Relaxed point defects in ScYAl (I4/mmm)

Each is one defect in a periodic cell, named by the atoms that it adds and removes. Nearby atoms may have rearranged, and its site needn't be the most stable one. Unless it was free, the lattice is the bulk crystal's, which may come from another functional.

One interstitial N atom (Al16NSc16Y16), relaxed in r2SCAN with the lattice free:
49
Lattice="0 0 -16.0508 -8.7366 0 16.0508 0 8.7366 16.0508" pbc="T T T"
Al -2.201 2.2 -5.988
Y -2.173 2.172 -2.804
Sc -4.366 2.186 -0.015
Sc -2.187 4.365 -0.015
Al -4.366 4.365 2.033
Y -6.559 2.172 2.774
Y -2.173 2.172 2.774
Y -2.173 6.558 2.774
Y -4.366 4.365 5.21
Al -6.531 2.2 5.958
Al -2.201 2.2 5.958
Al -2.201 6.53 5.958
Sc -8.734 2.154 8.01
Sc -4.366 2.183 8.01
Sc -6.548 4.365 8.01
Sc -2.185 4.365 8.01
Sc -4.366 6.546 8.01
Sc -2.155 8.733 8.01
Al -6.531 2.2 10.063
Al -6.531 6.53 10.063
Al -2.201 6.53 10.063
Y -8.734 4.365 10.79
Y -4.366 4.365 10.811
Y -4.366 8.733 10.79
Y -6.559 2.172 13.246
Y -6.559 6.558 13.246
Y -2.173 6.558 13.246
Al -8.734 4.365 13.988
Al -4.366 4.365 13.988
Al -4.366 8.733 13.988
Sc -8.735 2.181 16.036
Sc -6.545 4.365 16.036
Sc -8.735 6.549 16.036
Sc -4.366 6.544 16.036
Sc -6.55 8.733 16.036
Sc -2.182 8.733 16.036
Al -8.735 4.365 18.083
Al -8.735 8.733 18.105
Al -4.366 8.733 18.083
Y -6.559 6.558 18.825
Y -8.735 4.365 21.281
Y -4.366 8.733 21.281
Y -8.735 8.733 21.489
Al -6.531 6.53 22.008
Sc -8.735 6.576 24.061
N -8.735 8.733 24.061
Sc -6.577 8.733 24.061
Y -8.735 8.733 26.633
Al -8.735 8.733 30.017
